Relaxed surfaces of GeTe4Sb4 (P-3m1)

Miller indices refer to the conventional cell with roughly a = 4.3 Å, c = 17.6 Å. A slab's termination, or an adsorbate's site, needn't be the most stable one. Unless it was free, the lattice is the bulk crystal's, which may come from another functional.

A (0001) slab (1 Ge, 4 Sb and 4 Te atoms), relaxed in r2SCAN+rVV10 with the first 3 atoms held:
9
Lattice="4.2772 0 0 -2.1386 3.7042 0 0 0 29.1634" pbc="T T F"
Ge 0 0 12.497
Te 2.139 1.235 14.162
Sb 0 2.469 16.153
Te 0 0 7.143
Sb 2.139 1.235 8.824
Te 0 2.469 10.827
Te 0 0 17.855
Sb 2.139 1.235 20.508
Sb 0 2.469 22.05

A (10-15) slab (5 Ge, 20 Sb and 20 Te atoms), relaxed in r2SCAN+rVV10 with the first 20 atoms held:
45
Lattice="4.2772 0 0 2.1386 25.4894 0 0 0 28.4878" pbc="T T F"
Te 2.139 14.073 11.394
Sb 4.277 16.338 11.992
Te 4.277 2.968 12.23
Te 2.139 18.404 12.38
Sb 2.139 5.035 12.618
Te 4.277 7.299 13.216
Sb 4.277 21.107 13.442
Ge 2.139 9.34 13.578
Sb 2.139 23.063 13.713
Te 4.277 11.381 13.939
Sb 2.139 13.646 14.537
Te 2.139 0.277 14.775
Te 4.277 15.713 14.925
Sb 4.277 2.343 15.163
Te 2.139 4.608 15.761
Sb 2.139 18.416 15.987
Ge 4.277 6.649 16.123
Sb 4.277 20.371 16.258
Te 2.139 8.69 16.484
Sb 4.277 10.954 17.082
Te 4.277 8.281 7.24
Sb 2.139 10.421 7.68
Te 4.277 12.582 8.142
Ge 2.139 14.873 8.741
Te 4.277 16.723 8.965
Sb 2.139 19.308 9.632
Te 2.139 5.537 9.714
Te 4.277 21.229 9.781
Sb 4.277 7.586 9.992
Te 2.139 9.932 10.585
Ge 4.277 12.017 10.835
Sb 2.139 23.985 11.028
Sb 2.139 0.337 11.476
Te 2.139 23.004 17.381
Te 2.139 13.061 17.606
Sb 4.277 24.903 17.629
Te 4.277 1.916 18.2
Ge 2.139 3.796 18.405
Sb 4.277 15.895 18.378
Sb 2.139 17.801 18.782
Te 4.277 6.006 18.917
Sb 2.139 8.101 19.394
Te 4.277 10.221 19.871
Sb 2.139 12.996 20.625
Sb 4.277 14.872 21.041

A (10-12) slab (6 Ge, 24 Sb and 24 Te atoms), relaxed in r2SCAN+rVV10 with the first 20 atoms held:
54
Lattice="8.5545 0 0 0 19.015 0 0 0 24.5145" pbc="T T F"
Ge 2.139 17.572 10.551
Ge 6.416 17.572 10.551
Te 0 15.558 11.04
Te 4.277 15.558 11.04
Sb 2.139 13.243 11.402
Sb 6.416 13.243 11.402
Te 0 11.195 11.876
Te 4.277 11.195 11.876
Sb 2.139 8.292 11.989
Sb 6.416 8.292 11.989
Sb 0 6.393 12.526
Sb 4.277 6.393 12.526
Te 2.139 3.491 12.639
Te 6.416 3.491 12.639
Sb 0 1.442 13.113
Sb 4.277 1.442 13.113
Te 2.139 18.143 13.474
Te 6.416 18.143 13.474
Ge 0 16.129 13.963
Ge 4.277 16.129 13.963
Ge 0.014 18.934 7.495
Te 2.097 17.225 7.75
Te 6.448 17.2 7.756
Sb 8.525 15.058 8.088
Sb 4.301 14.68 8.204
Te 6.436 12.839 8.277
Te 2.104 12.813 8.479
Sb 4.291 10.128 8.944
Sb 8.543 10.094 8.938
Te 0.001 5.009 9.243
Te 4.277 5.015 9.244
Sb 2.148 8.225 9.153
Sb 6.407 8.197 9.156
Sb 2.139 3.14 9.597
Sb 6.417 3.129 9.589
Te 8.543 0.599 10.168
Te 4.285 0.592 10.303
Te 6.408 14.094 14.211
Te 2.15 14.087 14.346
Sb 0 11.545 14.917
Sb 4.276 11.556 14.926
Te 2.138 9.676 15.271
Te 6.416 9.67 15.27
Sb 4.286 6.489 15.359
Sb 8.545 6.46 15.361
Sb 2.15 4.592 15.576
Sb 6.402 4.558 15.57
Te 0.035 1.872 16.036
Te 4.257 1.847 16.238
Sb 6.392 0.005 16.311
Sb 2.168 18.642 16.426
Te 0.041 16.475 16.764
Te 4.245 16.5 16.758
Ge 2.125 14.766 17.02

A (10-11) slab (3 Ge, 12 Sb and 12 Te atoms), relaxed in r2SCAN+rVV10:
27
Lattice="4.2772 0 0 2.1386 17.8999 0 0 0 26.5588" pbc="T T F"
Te 4.277 5.415 6.961
Sb 2.139 3.743 7.833
Te 4.277 1.138 8.902
Sb 2.139 9.699 9.651
Ge 4.277 17.196 9.781
Sb 4.277 7.807 10.188
Te 2.139 4.531 10.592
Te 2.139 15.218 10.614
Sb 4.277 13.128 11.165
Sb 4.277 2.521 11.353
Te 2.139 11.164 12.088
Te 2.139 0.361 12.344
Sb 4.277 8.348 12.996
Ge 2.139 16.367 13.279
Sb 2.139 6.486 13.563
Te 4.277 14.473 14.215
Te 4.277 3.67 14.471
Sb 2.139 12.313 15.206
Sb 2.139 1.706 15.394
Te 2.139 17.515 15.945
Te 4.277 10.303 15.967
Sb 2.139 7.027 16.371
Ge 4.277 15.537 16.778
Sb 4.277 5.135 16.908
Te 2.139 13.696 17.657
Sb 4.277 11.09 18.726
Te 2.139 9.418 19.598

A (10-15) slab (5 Ge, 20 Sb and 20 Te atoms), relaxed in r2SCAN+rVV10 with the first 15 atoms held:
45
Lattice="4.2772 0 0 2.1386 25.4894 0 0 0 27.1553" pbc="T T F"
Te 2.139 14.073 11.394
Sb 4.277 16.338 11.992
Te 4.277 2.968 12.23
Te 2.139 18.404 12.38
Sb 2.139 5.035 12.618
Te 4.277 7.299 13.216
Sb 4.277 21.107 13.442
Ge 2.139 9.34 13.578
Sb 2.139 23.063 13.713
Te 4.277 11.381 13.939
Sb 2.139 13.646 14.537
Te 2.139 0.277 14.775
Te 4.277 15.713 14.925
Sb 4.277 2.343 15.163
Te 2.139 4.608 15.761
Te 4.277 8.32 7.264
Sb 2.139 10.419 7.704
Te 4.277 12.627 8.113
Sb 2.139 1.107 8.641
Ge 2.139 14.862 8.734
Sb 4.277 2.977 9.008
Te 4.277 16.733 8.95
Sb 2.139 19.258 9.586
Te 2.139 5.634 9.704
Te 4.277 21.185 9.735
Sb 4.277 7.66 10.068
Te 2.139 9.975 10.618
Ge 4.277 12.061 10.802
Sb 2.139 23.753 10.938
Sb 2.139 0.169 11.339
Sb 2.139 18.512 15.816
Sb 4.277 20.417 16.218
Ge 4.277 6.62 16.354
Te 2.139 8.705 16.537
Sb 4.277 11.021 17.087
Te 2.139 22.985 17.42
Te 2.139 13.047 17.451
Sb 4.277 24.912 17.569
Sb 4.277 15.703 18.147
Te 4.277 1.948 18.205
Ge 2.139 3.819 18.421
Sb 2.139 17.574 18.514
Te 4.277 6.054 19.043
Sb 2.139 8.261 19.451
Te 4.277 10.361 19.891

A (10-13) slab (4 Ge, 16 Sb and 16 Te atoms), relaxed in r2SCAN+rVV10 with the first 9 atoms held:
36
Lattice="4.2772 0 0 2.1386 20.7406 0 0 0 26.7727" pbc="T T F"
Te 4.277 19.31 13.247
Sb 2.139 3.413 13.395
Te 4.277 14.869 13.353
Sb 2.139 17.211 13.377
Ge 2.139 12.802 13.504
Sb 4.277 1.451 13.613
Sb 2.139 8.393 13.631
Te 4.277 10.735 13.655
Te 4.277 6.294 13.761
Te 4.277 14.916 7.245
Te 4.277 10.44 7.399
Sb 2.139 7.458 7.506
Ge 2.139 16.687 7.473
Sb 4.277 5.508 7.555
Sb 2.139 12.394 7.552
Te 4.277 0.527 9.79
Sb 4.277 19.409 10.132
Te 2.139 16.78 10.206
Te 2.139 8.185 10.336
Sb 4.277 5.268 10.399
Sb 2.139 3.321 10.511
Sb 4.277 10.346 10.543
Te 2.139 12.623 10.486
Ge 4.277 14.9 10.452
Te 2.139 17.248 16.289
Sb 4.277 1.149 16.412
Sb 4.277 19.968 16.366
Te 2.139 8.668 16.517
Te 2.139 12.814 16.465
Sb 4.277 15.125 16.602
Sb 4.277 5.993 16.654
Ge 4.277 10.61 16.664
Te 2.139 4.082 16.912
Te 4.277 10.707 19.364
Sb 2.139 12.838 19.442
Te 4.277 15.123 19.377

A (21-32) slab (8 Ge, 32 Sb and 32 Te atoms), relaxed in r2SCAN+rVV10 with the first 27 atoms held:
72
Lattice="11.3165 0 0 -3.2333 17.7349 0 0 0 25.2942" pbc="T T F"
Te -1.617 15.354 10.64
Sb 0.808 13.315 10.786
Sb 5.658 8.891 11.024
Te 3.233 11.561 10.978
Sb 8.083 7.297 11.242
Te -0.808 4.627 11.287
Sb 1.617 2.873 11.48
Te 4.042 0.833 11.626
Ge 3.233 16.851 11.824
Te 5.658 15.133 12.022
Sb 8.083 13.094 12.169
Sb 1.617 8.67 12.407
Te -0.808 11.34 12.361
Sb 4.042 7.076 12.624
Te 6.467 4.406 12.67
Sb 8.892 2.652 12.862
Te 0 0.612 13.009
Ge -0.808 16.63 13.207
Te 1.617 14.912 13.405
Sb 4.042 12.873 13.551
Te 6.467 11.118 13.743
Sb 8.892 8.449 13.789
Sb 0 6.855 14.007
Te 2.425 4.185 14.052
Sb 4.85 2.43 14.245
Te 7.275 0.391 14.391
Ge 6.467 16.409 14.589
Te -0.135 5.363 7.138
Sb 2.168 3.766 7.468
Te 4.933 1.598 7.572
Te 6.448 15.901 7.99
Ge 3.929 17.59 8.014
Te 0.114 12.258 8.245
Sb -2.28 13.795 8.244
Te 7.233 5.13 8.433
Te 0.94 1.508 8.628
Sb 2.457 9.581 8.621
Sb 9.604 3.622 8.695
Sb 4.57 7.729 8.656
Ge 0.093 17.703 9.037
Sb 4.894 13.809 9.206
Te 2.512 15.689 9.341
Te 7.282 11.962 9.552
Sb 5.696 3.222 9.933
Te 3.209 5.054 9.912
Sb 0.688 7.739 9.875
Sb -1.619 9.425 10.036
Te 8.084 1.126 10.315
Ge 7.152 16.924 10.423
Te -2.425 14.704 14.8
Te 2.431 10.919 15.143
Sb -0.065 12.581 15.24
Sb 7.259 6.588 15.328
Sb 4.781 8.079 15.25
Te 9.709 4.037 15.534
Te 3.139 0.088 15.692
Sb 0.715 1.898 15.687
Ge 2.34 15.825 15.945
Te 4.804 14.325 16.306
Sb 7.416 11.995 16.372
Sb 3.268 6.113 16.604
Sb 0.942 7.739 16.558
Te -1.631 10.29 16.707
Sb 7.946 2.063 16.757
Te 5.556 3.534 16.794
Te 7.262 17.611 17.042
Ge -1.644 16.031 17.09
Sb 3.467 12.14 17.545
Te 0.756 14.17 17.457
Sb 8.277 7.753 17.725
Sb -0.883 5.931 17.821
Te 5.698 10.415 17.917

A (11-23) slab (6 Ge, 24 Sb and 24 Te atoms), relaxed in r2SCAN+rVV10 with the first 21 atoms held:
54
Lattice="7.4084 0 0 3.7042 18.6507 0 0 0 26.3401" pbc="T T F"
Sb 2.469 1.961 11.156
Sb 6.174 8.209 11.168
Te 9.878 14.881 11.334
Te 7.408 3.559 11.742
Ge 7.408 16.444 11.907
Te 3.704 10.678 12.072
Te 4.939 18.007 12.48
Sb 4.939 6.027 12.646
Sb 8.643 12.276 12.658
Sb 6.174 1.225 13.164
Sb 2.469 7.473 13.176
Te 6.174 14.145 13.342
Te 3.704 2.823 13.75
Ge 3.704 15.708 13.915
Te 7.408 9.942 14.08
Te 8.643 17.271 14.488
Sb 1.235 5.292 14.654
Sb 4.939 11.54 14.666
Sb 2.469 0.489 15.172
Sb 6.174 6.738 15.184
Te 9.878 13.409 15.35
Sb 2.411 3.573 7.429
Te 9.996 16.371 7.439
Te 7.452 5.001 7.681
Te 3.939 12.288 8.041
Ge 7.732 17.736 8.106
Te 1.295 1.103 8.419
Sb 9.103 13.882 8.656
Sb 4.781 7.347 8.817
Sb 6.299 2.802 9.155
Sb 2.519 8.923 9.336
Te 6.293 15.744 9.34
Te 3.751 4.521 9.824
Ge 3.809 17.088 9.908
Te 7.499 11.398 10.096
Te 4.978 0.123 10.532
Sb 8.621 6.787 10.649
Sb 5.076 12.852 10.578
Te 7.492 2.15 15.85
Te 3.715 9.138 15.903
Ge 7.158 14.746 16.074
Te 4.865 16.377 16.507
Sb 4.943 4.531 16.583
Sb 8.45 10.827 16.609
Sb 2.498 5.941 17.154
Sb 9.477 18.13 17.155
Te 6.147 12.449 17.346
Te 3.553 1.136 17.74
Ge 3.428 14.387 17.766
Te 7.242 8.275 18.149
Sb 1.061 3.721 18.25
Te 8.555 15.755 18.424
Sb 4.684 9.283 18.508
Sb 6.334 5.503 18.871

A (10-16) slab (5 Ge, 20 Sb and 20 Te atoms), relaxed in r2SCAN+rVV10 with the first 19 atoms held:
45
Lattice="4.2772 0 0 0 28.2956 0 0 0 27.281" pbc="T T F"
Ge 0 10.839 11.348
Te 0 1.704 11.725
Te 2.139 12.839 11.891
Sb 2.139 3.727 12.298
Sb 2.139 22.57 12.272
Sb 0 15.041 12.691
Sb 0 24.493 12.717
Te 0 5.929 13.097
Te 2.139 17.064 13.263
Ge 2.139 7.929 13.641
Te 2.139 27.09 14.018
Te 0 9.929 14.184
Sb 0 0.818 14.59
Sb 0 19.661 14.564
Sb 2.139 12.131 14.983
Sb 2.139 21.584 15.009
Te 2.139 3.019 15.39
Te 0 14.154 15.556
Ge 0 5.02 15.933
Te 0 7.491 7.27
Sb 2.139 9.596 7.95
Te 0 11.658 8.601
Ge 2.139 13.85 9.304
Te 2.139 4.504 9.456
Te 0 15.692 9.692
Sb 0 6.52 9.925
Sb 0 25.69 10.143
Sb 2.139 18.163 10.563
Te 2.139 8.793 10.785
Sb 2.139 27.469 10.782
Te 0 20.068 10.904
Te 0 24.134 16.314
Te 2.139 7.034 16.498
Sb 2.139 16.886 16.71
Sb 2.139 25.995 16.786
Sb 0 9.284 17.335
Sb 0 18.745 17.28
Te 0 0.13 17.581
Te 2.139 11.277 17.849
Ge 2.139 2.001 17.957
Te 0 4.164 18.684
Sb 0 13.861 18.76
Sb 2.139 6.24 19.326
Sb 2.139 15.689 19.307
Te 0 8.339 20.005

A (10-16) slab (10 Ge, 40 Sb and 40 Te atoms), relaxed in r2SCAN+rVV10:
90
Lattice="8.5545 0 0 0 28.2956 0 0 0 25.7428" pbc="T T F"
Te 4.281 19.401 7.474
Te 8.539 19.404 7.483
Ge 8.55 0.144 7.612
Te 2.093 1.83 7.943
Te 6.445 1.82 7.94
Sb 6.389 21.368 8.103
Sb 2.113 21.435 8.174
Sb 6.414 11.649 8.34
Sb 2.14 11.677 8.296
Sb 8.546 4.313 8.498
Sb 4.27 4.556 8.622
Sb 4.285 13.535 8.832
Sb 8.546 13.531 8.835
Te 2.104 6.348 8.869
Te 6.438 6.35 8.867
Te 4.266 23.523 9.042
Te 0.002 23.514 9.057
Te 2.134 16.389 9.503
Te 6.418 16.362 9.496
Ge 2.107 25.382 9.798
Ge 6.385 25.483 9.821
Sb 0.017 18.307 10.132
Sb 4.252 18.291 10.12
Te 4.274 27.458 10.335
Te 8.549 27.466 10.256
Sb 4.283 8.727 10.428
Sb 8.546 8.739 10.433
Sb 6.387 1.4 10.768
Sb 2.124 1.453 10.778
Sb 2.142 10.603 10.941
Sb 6.41 10.606 11.008
Te 2.138 20.577 11.019
Te 6.408 20.593 11.017
Te 4.274 3.462 11.308
Te 8.54 3.48 11.268
Ge 8.521 22.421 11.653
Ge 4.296 22.519 11.658
Te 4.282 13.297 11.769
Te 8.552 13.298 11.766
Sb 6.415 15.281 12.342
Te 2.124 24.548 12.414
Te 6.425 24.549 12.398
Sb 2.155 15.387 12.542
Sb 2.145 5.936 12.59
Sb 6.409 5.949 12.596
Sb 0.006 7.799 13.147
Sb 4.271 7.812 13.153
Sb 4.261 26.657 13.201
Te 4.292 17.496 13.328
Te 8.545 17.494 13.345
Sb 0.001 26.762 13.401
Te 2.134 0.451 13.974
Te 6.419 0.45 13.977
Ge 2.12 19.525 14.084
Ge 6.449 19.622 14.09
Te 2.142 10.286 14.435
Te 6.43 10.268 14.474
Sb 0.006 3.142 14.735
Te 0.007 21.45 14.726
Te 4.278 21.467 14.724
Sb 4.273 3.145 14.801
Sb 0.028 12.348 14.975
Sb 4.292 12.295 14.965
Sb 2.133 5.021 15.315
Sb 6.424 5.009 15.309
Te 2.142 14.585 15.408
Te 6.422 14.578 15.486
Sb 6.399 23.737 15.61
Sb 2.164 23.753 15.623
Ge 0.031 16.561 15.922
Ge 4.309 16.662 15.944
Te 4.281 25.655 16.24
Te 8.553 25.681 16.247
Te 2.15 18.521 16.701
Te 6.414 18.529 16.685
Sb 2.131 0.213 16.911
Sb 6.424 0.217 16.908
Te 4.312 7.4 16.874
Te 8.532 7.398 16.875
Sb 2.146 9.192 17.121
Sb 6.425 9.435 17.244
Sb 0.002 2.099 17.403
Sb 4.275 2.071 17.447
Sb 4.303 20.609 17.569
Sb 0.027 20.676 17.64
Te 4.323 11.918 17.8
Te 8.526 11.928 17.803
Ge 6.42 13.604 18.131
Te 2.134 22.643 18.269
Te 6.432 22.64 18.26

A (21-33) slab (8 Ge, 32 Sb and 32 Te atoms), relaxed in r2SCAN+rVV10 with the first 36 atoms held:
72
Lattice="11.3165 0 0 0.8083 18.0091 0 0 0 24.0341" pbc="T T F"
Te 8.083 0.748 9.909
Sb 5.658 2.793 9.92
Te 3.233 4.556 9.863
Sb 9.7 8.828 9.928
Sb 0.808 7.222 10.022
Sb 4.85 13.257 10.03
Te 2.425 15.302 10.04
Ge 11.317 17.029 9.975
Te 7.275 11.493 10.087
Te 10.508 4.23 11.224
Te 4.042 0.421 11.271
Sb 1.617 2.466 11.281
Sb 5.658 8.502 11.289
Ge 7.275 16.703 11.336
Sb 8.083 6.895 11.384
Te 3.233 11.167 11.448
Sb 0.808 12.931 11.391
Te 9.7 14.975 11.402
Te 11.317 0.095 12.632
Sb 8.892 2.14 12.643
Te 6.467 3.903 12.586
Sb 4.042 6.569 12.745
Sb 1.617 8.175 12.65
Ge 3.233 16.376 12.698
Te 10.508 10.84 12.81
Sb 8.083 12.604 12.753
Te 5.658 14.649 12.763
Te 2.425 3.577 13.947
Sb 4.85 1.813 14.004
Sb 8.892 7.848 14.012
Te 8.083 17.777 13.994
Sb 11.317 6.242 14.107
Sb 4.042 12.278 14.114
Te 1.617 14.322 14.125
Ge 10.508 16.05 14.059
Te 6.467 10.514 14.171
Te 11.298 5.23 7.133
Te 4.906 1.46 7.319
Sb 2.229 3.483 7.374
Te 4.164 12.375 7.421
Sb 1.788 13.92 7.522
Te 10.529 16.073 7.457
Ge 7.984 17.677 7.519
Sb 8.569 7.704 7.557
Sb 6.503 9.626 7.611
Te 0.845 1.226 8.445
Te 7.247 5.14 8.386
Sb 9.603 3.494 8.536
Sb 9.02 13.933 8.569
Ge 4.156 17.692 8.643
Sb 4.699 7.721 8.694
Te 11.358 11.99 8.685
Sb 2.337 9.282 8.751
Te 6.532 15.731 8.788
Te 3.976 17.348 15.246
Te 9.659 3.08 15.349
Sb 7.363 5.789 15.283
Sb 5.001 7.349 15.34
Ge 6.352 15.388 15.391
Sb 0.68 1.137 15.465
Sb 11.413 11.577 15.498
Te 2.453 9.93 15.648
Te 8.855 13.844 15.59
Sb 3.197 5.445 16.423
Sb 7.911 1.15 16.512
Sb 1.131 7.366 16.477
Ge 2.525 15.402 16.515
Te 5.536 2.696 16.613
Te 11.296 17.006 16.577
Sb 7.471 11.587 16.66
Te 4.794 13.61 16.715
Te 9.718 9.84 16.901

A (10-13) slab (4 Ge, 16 Sb and 16 Te atoms), relaxed in r2SCAN+rVV10 with the first 18 atoms held:
36
Lattice="4.2772 0 0 2.1386 20.7406 0 0 0 24.1775" pbc="T T F"
Te 2.139 2.539 10.268
Sb 4.277 0.44 10.398
Sb 2.139 7.382 10.416
Te 4.277 18.838 10.374
Ge 2.139 16.771 10.525
Sb 4.277 5.42 10.634
Sb 2.139 12.362 10.652
Te 4.277 14.704 10.676
Te 4.277 10.263 10.782
Te 4.277 0.554 13.395
Sb 4.277 5.397 13.544
Te 2.139 16.854 13.502
Sb 4.277 19.196 13.526
Ge 4.277 14.787 13.653
Sb 2.139 3.435 13.761
Sb 4.277 10.377 13.779
Te 2.139 12.72 13.803
Te 2.139 8.279 13.91
Te 4.277 4.655 7.122
Te 4.277 0.103 7.371
Sb 2.139 2.741 7.367
Sb 2.139 7.692 7.601
Sb 4.277 9.614 7.577
Ge 4.277 18.975 7.596
Sb 4.277 14.551 7.688
Te 2.139 16.711 7.692
Te 2.139 12.385 7.77
Te 4.277 19.173 16.408
Te 4.277 14.847 16.485
Sb 2.139 17.007 16.49
Sb 4.277 1.204 16.6
Sb 2.139 3.125 16.577
Ge 2.139 12.583 16.581
Sb 2.139 8.076 16.811
Te 4.277 10.715 16.807
Te 4.277 6.163 17.056
